Relaxed structures from a DFT study of the reaction MoO2Cl2 → MoO2Cl* + Cl* (dissociative adsorption) on bare AlN(10-10)

They can include metastable forms and reference structures, such as a clean host or a free molecule. Learned potentials proposed many of the starting structures, and made any amorphous part.

A slab (48 Al and 48 N atoms), relaxed in r2SCAN+rVV10 with the first 48 atoms held:
96
Lattice="10.556 0 0 -4.6852 8.7729 0 0 0 27.5" pbc="T T F"
N 8.3 0.931 6.001
N 0.482 2.393 6
N 3.22 3.856 6
N 5.958 5.318 6
N -1.861 6.78 6
N 0.877 8.242 6
Al 1.306 0.851 6.201
Al 4.044 2.313 6.201
Al 6.782 3.775 6.202
Al -1.037 5.237 6.201
Al 1.701 6.699 6.201
Al 4.439 8.161 6.201
Al 6.656 0.716 6.763
N 3.024 0.928 6.84
Al -1.162 2.178 6.763
N 5.762 2.39 6.84
Al 1.576 3.64 6.763
N -2.057 3.853 6.84
Al 4.313 5.102 6.763
N 0.681 5.315 6.84
Al -3.505 6.564 6.763
N 3.419 6.777 6.84
Al -0.767 8.026 6.763
N -4.399 8.239 6.84
N 6.92 0.221 8.64
N -0.898 1.683 8.64
N 1.84 3.146 8.64
N 4.577 4.608 8.64
N -3.241 6.07 8.64
N -0.503 7.532 8.64
Al -0.009 0.019 8.68
Al 2.728 1.482 8.68
Al 5.466 2.944 8.681
Al -2.352 4.406 8.681
Al 0.386 5.868 8.68
Al 3.124 7.33 8.68
Al 5.277 0.003 9.512
N 1.644 0.218 9.535
Al 8.015 1.465 9.512
N 4.381 1.68 9.535
Al 0.197 2.927 9.512
N 7.119 3.143 9.536
Al 2.934 4.389 9.512
N -0.699 4.605 9.535
Al 5.673 5.851 9.512
N 2.039 6.067 9.535
Al -2.146 7.314 9.512
N 4.777 7.529 9.535
Al 1.368 0.734 11.346
N 8.29 0.949 11.323
Al 4.106 2.196 11.346
N 0.472 2.411 11.323
Al 6.844 3.658 11.347
N 3.21 3.873 11.323
Al -0.975 5.121 11.346
N 5.948 5.336 11.323
Al 1.763 6.583 11.346
N -1.87 6.798 11.323
Al 4.501 8.045 11.346
N 0.867 8.26 11.323
Al 6.637 0.751 12.176
N 3.011 0.952 12.217
Al -1.181 2.213 12.176
N 5.749 2.414 12.217
Al 1.557 3.675 12.176
N -2.069 3.876 12.217
Al 4.294 5.137 12.176
N 0.668 5.339 12.217
Al -3.523 6.599 12.177
N 3.406 6.801 12.217
Al -0.786 8.062 12.176
N -4.412 8.263 12.217
N 6.933 0.198 14.015
N -0.885 1.66 14.015
N 1.852 3.122 14.015
N 4.59 4.584 14.016
N -3.228 6.046 14.015
N -0.49 7.508 14.015
Al 2.746 1.447 14.095
Al 5.484 2.91 14.095
Al -2.334 4.372 14.094
Al 0.404 5.834 14.094
Al 3.141 7.296 14.094
Al -4.677 8.758 14.094
Al 5.215 0.12 14.654
Al 7.953 1.582 14.654
Al 0.134 3.044 14.654
Al 2.872 4.507 14.654
Al 5.61 5.969 14.654
Al -2.208 7.43 14.654
N 1.653 0.2 14.857
N 4.391 1.662 14.857
N 7.129 3.124 14.857
N -0.689 4.587 14.857
N 2.048 6.049 14.857
N 4.786 7.511 14.857

A slab (48 Al, 2 Cl, 1 Mo, 48 N and 2 O atoms), relaxed in r2SCAN+rVV10 with the first 48 atoms held:
101
Lattice="10.556 0 0 -4.6852 8.7729 0 0 0 27.5" pbc="T T F"
N 8.3 0.931 6.001
N 0.482 2.393 6
N 3.22 3.856 6
N 5.958 5.318 6
N -1.861 6.78 6
N 0.877 8.242 6
Al 1.306 0.851 6.201
Al 4.044 2.313 6.201
Al 6.782 3.775 6.202
Al -1.037 5.237 6.201
Al 1.701 6.699 6.201
Al 4.439 8.161 6.201
Al 6.656 0.716 6.763
N 3.024 0.928 6.84
Al -1.162 2.178 6.763
N 5.762 2.39 6.84
Al 1.576 3.64 6.763
N -2.057 3.853 6.84
Al 4.313 5.102 6.763
N 0.681 5.315 6.84
Al -3.505 6.564 6.763
N 3.419 6.777 6.84
Al -0.767 8.026 6.763
N -4.399 8.239 6.84
N 6.92 0.221 8.64
N -0.898 1.683 8.64
N 1.84 3.146 8.64
N 4.577 4.608 8.64
N -3.241 6.07 8.64
N -0.503 7.532 8.64
Al -0.009 0.019 8.68
Al 2.728 1.482 8.68
Al 5.466 2.944 8.681
Al -2.352 4.406 8.681
Al 0.386 5.868 8.68
Al 3.124 7.33 8.68
Al 5.277 0.003 9.512
N 1.644 0.218 9.535
Al 8.015 1.465 9.512
N 4.381 1.68 9.535
Al 0.197 2.927 9.512
N 7.119 3.143 9.536
Al 2.934 4.389 9.512
N -0.699 4.605 9.535
Al 5.673 5.851 9.512
N 2.039 6.067 9.535
Al -2.146 7.314 9.512
N 4.777 7.529 9.535
Al 1.363 0.741 11.335
N 8.296 0.945 11.329
Al 4.104 2.19 11.348
N 0.473 2.408 11.311
Al 6.824 3.663 11.329
N 3.214 3.866 11.327
Al -0.981 5.128 11.327
N 5.953 5.357 11.337
Al 1.77 6.601 11.324
N -1.874 6.801 11.324
N 0.851 8.268 11.33
Al 4.509 8.043 11.351
Al 6.638 0.749 12.187
N 2.985 0.951 12.243
Al -1.167 2.212 12.187
N 5.744 2.415 12.219
Al 1.552 3.661 12.181
N 8.482 3.86 12.163
Al 4.296 5.135 12.19
N 0.685 5.328 12.154
Al -3.498 6.612 12.237
N 3.406 6.803 12.211
Al -0.807 8.046 12.224
N -4.396 8.288 12.251
N 6.925 0.193 14.03
Al 2.736 1.52 14.05
N -0.887 1.754 14.032
N 1.781 3.169 14.023
Al 8.145 4.281 13.969
N 4.599 4.584 14.037
Al 0.525 5.844 13.955
N 7.338 6.011 14.03
N -0.455 7.478 14.003
Al 10.504 0.042 14.066
Al 5.473 2.898 14.102
Al 3.15 7.298 14.089
Al 5.195 0.098 14.664
Al 7.963 1.557 14.688
Al 2.885 4.482 14.686
Al 5.632 5.981 14.673
N 4.358 1.647 14.842
N -0.796 4.793 14.766
N 2.081 6.036 14.846
N 4.799 7.531 14.823
Al 0.088 3.142 14.919
N 7.118 3.089 14.856
N 1.553 0.39 15.005
Al -1.688 6.489 15.005
O -1.958 7.183 16.599
Mo -2.869 8.761 16.766
Cl 0.42 2.639 17.005
O -4.322 8.309 17.463
Cl 3.21 1.151 18.142

A slab (48 Al, 2 Cl, 1 Mo, 48 N and 2 O atoms), relaxed in r2SCAN+rVV10 with the first 48 atoms held:
101
Lattice="10.556 0 0 -4.6852 8.7729 0 0 0 27.5" pbc="T T F"
N 8.3 0.931 6.001
N 0.482 2.393 6
N 3.22 3.856 6
N 5.958 5.318 6
N -1.861 6.78 6
N 0.877 8.242 6
Al 1.306 0.851 6.201
Al 4.044 2.313 6.201
Al 6.782 3.775 6.202
Al -1.037 5.237 6.201
Al 1.701 6.699 6.201
Al 4.439 8.161 6.201
Al 6.656 0.716 6.763
N 3.024 0.928 6.84
Al -1.162 2.178 6.763
N 5.762 2.39 6.84
Al 1.576 3.64 6.763
N -2.057 3.853 6.84
Al 4.313 5.102 6.763
N 0.681 5.315 6.84
Al -3.505 6.564 6.763
N 3.419 6.777 6.84
Al -0.767 8.026 6.763
N -4.399 8.239 6.84
N 6.92 0.221 8.64
N -0.898 1.683 8.64
N 1.84 3.146 8.64
N 4.577 4.608 8.64
N -3.241 6.07 8.64
N -0.503 7.532 8.64
Al -0.009 0.019 8.68
Al 2.728 1.482 8.68
Al 5.466 2.944 8.681
Al -2.352 4.406 8.681
Al 0.386 5.868 8.68
Al 3.124 7.33 8.68
Al 5.277 0.003 9.512
N 1.644 0.218 9.535
Al 8.015 1.465 9.512
N 4.381 1.68 9.535
Al 0.197 2.927 9.512
N 7.119 3.143 9.536
Al 2.934 4.389 9.512
N -0.699 4.605 9.535
Al 5.673 5.851 9.512
N 2.039 6.067 9.535
Al -2.146 7.314 9.512
N 4.777 7.529 9.535
Al 1.37 0.737 11.344
N 8.288 0.955 11.323
Al 4.099 2.207 11.328
N 0.481 2.416 11.33
Al 6.842 3.66 11.341
N 3.208 3.874 11.317
Al -0.98 5.12 11.346
N 5.942 5.332 11.326
Al 1.761 6.582 11.342
N -1.87 6.805 11.33
Al 4.503 8.05 11.341
N 0.866 8.258 11.315
Al 6.635 0.729 12.185
N 3.034 0.956 12.226
Al -1.177 2.212 12.182
N 5.734 2.398 12.217
Al 1.567 3.691 12.201
N 8.477 3.872 12.222
Al 4.276 5.14 12.192
N 0.659 5.342 12.207
Al 7.031 6.596 12.181
N 3.407 6.809 12.198
Al -0.765 8.052 12.199
N -4.407 8.267 12.214
N 6.921 0.211 13.994
Al 2.688 1.438 14.028
N -0.883 1.661 14.026
Al 5.521 2.954 14.011
N 1.875 3.131 14.022
N 4.575 4.574 14.005
N 7.325 6.038 14.026
N -0.489 7.528 14.028
Al 8.221 4.364 14.103
Al 0.408 5.829 14.079
Al 3.14 7.291 14.066
Al 5.878 8.755 14.092
Al 7.956 1.558 14.667
Al 0.153 3.044 14.662
Al 5.597 5.957 14.653
Al -2.2 7.414 14.667
N 1.664 0.193 14.843
N -0.688 4.581 14.844
N 2.038 6.074 14.814
N 4.784 7.507 14.835
N 7.112 3.104 14.864
Al 2.884 4.505 14.873
Al 0.652 8.693 14.892
N 4.405 1.644 14.965
O 3.347 3.718 16.465
Mo 4.173 2.184 16.813
Cl 0.966 8.6 17.047
O 3.002 1.254 17.555
Cl 5.748 2.89 18.283

A slab (48 Al, 2 Cl, 1 Mo, 48 N and 2 O atoms), relaxed in r2SCAN+rVV10 with the first 48 atoms held:
101
Lattice="10.556 0 0 -4.6852 8.7729 0 0 0 27.5" pbc="T T F"
N 8.3 0.931 6.001
N 0.482 2.393 6
N 3.22 3.856 6
N 5.958 5.318 6
N -1.861 6.78 6
N 0.877 8.242 6
Al 1.306 0.851 6.201
Al 4.044 2.313 6.201
Al 6.782 3.775 6.202
Al -1.037 5.237 6.201
Al 1.701 6.699 6.201
Al 4.439 8.161 6.201
Al 6.656 0.716 6.763
N 3.024 0.928 6.84
Al -1.162 2.178 6.763
N 5.762 2.39 6.84
Al 1.576 3.64 6.763
N -2.057 3.852 6.84
Al 4.313 5.102 6.763
N 0.681 5.315 6.84
Al -3.505 6.564 6.763
N 3.419 6.777 6.84
Al -0.767 8.026 6.763
N -4.399 8.239 6.84
N 6.92 0.221 8.64
N -0.898 1.683 8.64
N 1.84 3.146 8.64
N 4.577 4.608 8.64
N -3.241 6.07 8.64
N -0.503 7.532 8.64
Al -0.01 0.019 8.68
Al 2.728 1.482 8.68
Al 5.466 2.944 8.681
Al -2.352 4.406 8.681
Al 0.386 5.868 8.68
Al 3.124 7.33 8.68
Al 5.277 0.003 9.512
N 1.644 0.218 9.535
Al 8.015 1.465 9.512
N 4.381 1.68 9.535
Al 0.197 2.927 9.512
N 7.119 3.143 9.536
Al 2.934 4.389 9.512
N -0.699 4.605 9.535
Al 5.673 5.851 9.512
N 2.038 6.067 9.535
Al -2.146 7.314 9.512
N 4.776 7.529 9.535
Al 1.368 0.737 11.341
N 8.285 0.953 11.33
Al 4.101 2.208 11.328
N 0.479 2.414 11.326
Al 6.84 3.658 11.345
N 3.21 3.875 11.317
Al -0.98 5.122 11.341
N 5.939 5.331 11.33
Al 1.764 6.584 11.342
N -1.874 6.803 11.323
Al 4.504 8.05 11.346
N 0.87 8.26 11.315
Al 6.633 0.728 12.199
N 3.032 0.955 12.217
Al -1.177 2.212 12.181
N 5.732 2.397 12.226
Al 1.565 3.691 12.192
N 8.481 3.874 12.215
Al 4.275 5.137 12.201
N 0.661 5.342 12.198
Al 7.031 6.596 12.182
N 3.408 6.81 12.206
Al -0.767 8.051 12.185
N -4.403 8.268 12.221
N 6.916 0.207 14.027
Al 2.689 1.441 14.012
N -0.877 1.657 14.026
Al 5.525 2.953 14.029
N 1.869 3.128 14.005
N 4.57 4.57 14.022
N 7.325 6.044 14.026
N -0.495 7.525 13.995
Al -2.33 4.371 14.092
Al 0.408 5.832 14.066
Al 3.143 7.29 14.078
Al -4.67 8.755 14.103
Al 7.962 1.566 14.668
Al 0.151 3.048 14.653
Al 5.6 5.953 14.662
Al -2.19 7.415 14.668
N 7.129 3.111 14.843
N -0.685 4.586 14.835
N 2.033 6.072 14.812
N 4.79 7.506 14.844
N 1.679 0.202 14.864
Al 2.867 4.497 14.872
Al 0.628 8.678 14.893
N 4.399 1.64 14.968
O 3.264 3.678 16.467
Mo 4.078 2.137 16.815
Cl 0.539 8.363 17.047
O 5.501 2.59 17.559
Cl 2.615 1.216 18.281

A slab (48 Al, 2 Cl, 1 Mo, 48 N and 2 O atoms), relaxed in r2SCAN+rVV10 with the first 48 atoms held:
101
Lattice="10.556 0 0 -4.6852 8.7729 0 0 0 27.5" pbc="T T F"
N 8.3 0.931 6.001
N 0.482 2.393 6
N 3.22 3.856 6
N 5.958 5.318 6
N -1.861 6.78 6
N 0.877 8.242 6
Al 1.306 0.851 6.201
Al 4.044 2.313 6.201
Al 6.782 3.775 6.202
Al -1.037 5.237 6.201
Al 1.701 6.699 6.201
Al 4.439 8.161 6.201
Al 6.656 0.716 6.763
N 3.024 0.928 6.84
Al -1.162 2.178 6.763
N 5.762 2.39 6.84
Al 1.576 3.64 6.763
N -2.057 3.853 6.84
Al 4.313 5.102 6.763
N 0.681 5.315 6.84
Al -3.505 6.564 6.763
N 3.419 6.777 6.84
Al -0.767 8.026 6.763
N -4.399 8.239 6.84
N 6.92 0.221 8.64
N -0.898 1.683 8.64
N 1.84 3.146 8.64
N 4.577 4.608 8.64
N -3.241 6.07 8.64
N -0.503 7.532 8.64
Al -0.009 0.019 8.68
Al 2.728 1.482 8.68
Al 5.466 2.944 8.681
Al -2.352 4.406 8.681
Al 0.386 5.868 8.68
Al 3.124 7.33 8.68
Al 5.277 0.003 9.512
N 1.644 0.218 9.535
Al 8.015 1.465 9.512
N 4.381 1.68 9.535
Al 0.197 2.927 9.512
N 7.119 3.143 9.536
Al 2.934 4.389 9.512
N -0.699 4.605 9.535
Al 5.673 5.851 9.512
N 2.039 6.067 9.535
Al -2.146 7.314 9.512
N 4.777 7.529 9.535
N 8.274 0.957 11.33
Al 4.101 2.203 11.335
N 0.478 2.407 11.329
Al 6.842 3.652 11.349
N 3.211 3.87 11.311
Al -0.994 5.126 11.329
N 5.952 5.328 11.328
Al 1.757 6.59 11.327
N -1.866 6.819 11.336
Al 4.508 8.063 11.324
N 0.864 8.263 11.324
Al 1.376 0.733 11.351
Al 6.616 0.735 12.224
Al -1.18 2.211 12.187
N 5.723 2.413 12.243
Al 1.57 3.674 12.187
N 8.482 3.877 12.219
Al 4.29 5.123 12.181
N 0.664 5.322 12.163
Al -3.522 6.598 12.19
N 3.423 6.791 12.153
Al -0.76 8.074 12.237
N -4.412 8.265 12.211
N 3.027 0.977 12.251
N 6.968 0.167 14.002
N 9.663 1.655 14.03
Al 5.474 2.982 14.05
N 1.85 3.216 14.032
N 4.519 4.631 14.022
Al 0.326 5.743 13.969
N -3.219 6.046 14.037
Al 3.263 7.306 13.955
N -0.481 7.473 14.03
Al 2.686 1.504 14.066
Al 8.211 4.36 14.102
Al -4.668 8.761 14.089
Al 7.933 1.56 14.664
Al 0.145 3.019 14.688
Al 5.622 5.945 14.685
Al -2.186 7.443 14.673
N 1.666 0.221 14.823
N 7.096 3.109 14.842
N 1.942 6.255 14.766
N 4.819 7.498 14.846
N -0.7 4.551 14.856
Al 2.826 4.604 14.919
N 4.29 1.852 15.005
Al 1.049 7.952 15.005
O 0.78 8.646 16.599
Mo 4.555 1.451 16.766
Cl 3.159 4.101 17.005
O 3.102 0.998 17.463
Cl 5.95 2.613 18.141

A slab (48 Al, 2 Cl, 1 Mo, 48 N and 2 O atoms), relaxed in r2SCAN+rVV10 with the first 48 atoms held:
101
Lattice="10.556 0 0 -4.6852 8.7729 0 0 0 27.5" pbc="T T F"
N 8.3 0.931 6.001
N 0.482 2.393 6
N 3.22 3.856 6
N 5.958 5.318 6
N -1.861 6.78 6
N 0.877 8.242 6
Al 1.306 0.851 6.201
Al 4.044 2.313 6.201
Al 6.782 3.775 6.202
Al -1.037 5.237 6.201
Al 1.701 6.699 6.201
Al 4.439 8.161 6.201
Al 6.656 0.716 6.763
N 3.024 0.928 6.84
Al -1.162 2.178 6.763
N 5.762 2.39 6.84
Al 1.576 3.64 6.763
N -2.057 3.852 6.84
Al 4.313 5.102 6.763
N 0.681 5.315 6.84
Al -3.505 6.564 6.763
N 3.419 6.777 6.84
Al -0.767 8.026 6.763
N -4.399 8.239 6.84
N 6.92 0.221 8.64
N -0.898 1.683 8.64
N 1.84 3.146 8.64
N 4.577 4.608 8.64
N -3.241 6.07 8.64
N -0.503 7.532 8.64
Al -0.01 0.019 8.68
Al 2.728 1.482 8.68
Al 5.466 2.944 8.681
Al -2.352 4.406 8.681
Al 0.386 5.868 8.68
Al 3.124 7.33 8.68
Al 5.277 0.003 9.512
N 1.644 0.218 9.535
Al 8.015 1.465 9.512
N 4.381 1.68 9.535
Al 0.197 2.927 9.512
N 7.119 3.143 9.536
Al 2.934 4.389 9.512
N -0.699 4.605 9.535
Al 5.673 5.851 9.512
N 2.038 6.067 9.535
Al -2.146 7.314 9.512
N 4.776 7.529 9.535
Al 1.355 0.734 11.33
Al 4.108 2.214 11.324
N 0.477 2.404 11.331
N 3.202 3.865 11.305
Al -1.004 5.118 11.325
N 5.951 5.33 11.309
Al 1.77 6.601 11.319
N -1.891 6.807 11.336
N 0.874 8.272 11.314
N 8.285 0.964 11.355
Al 6.834 3.642 11.352
Al 4.524 8.078 11.35
N 0.677 5.316 12.114
N 3.007 0.964 12.217
Al -1.159 2.215 12.242
Al 1.556 3.681 12.192
N 8.472 3.871 12.214
Al 4.291 5.134 12.156
Al 7.005 6.577 12.223
N 3.427 6.812 12.166
Al -0.757 8.056 12.185
Al 6.622 0.731 12.257
N 5.714 2.396 12.257
N -4.374 8.286 12.29
Al 2.652 1.586 13.916
N 4.525 4.624 13.921
Al 0.365 5.7 13.906
N -0.438 7.432 13.905
Al 3.287 7.318 13.984
N 6.95 0.161 14.074
N -0.839 1.674 14.075
Al 5.457 2.982 14.075
N 1.806 3.25 14.07
Al 8.174 4.345 14.08
N 7.243 6.021 14.07
Al -4.641 8.768 14.184
Al -2.062 7.196 14.644
Al 7.971 1.546 14.718
N 7.094 3.081 14.839
N -0.765 4.653 14.807
N 1.957 6.225 14.771
Al 2.91 4.612 14.902
Al 5.53 5.866 14.884
N 4.842 7.514 14.882
N 4.193 1.886 15.01
Al 0.097 3.075 14.991
Al 1.014 7.882 14.996
N 1.952 0.145 15.053
Mo 3.51 0.793 16.277
O 0.139 8.307 16.499
Cl 4.239 4.836 16.775
Cl 0.379 2.436 17.015
O 3.314 1.598 17.736
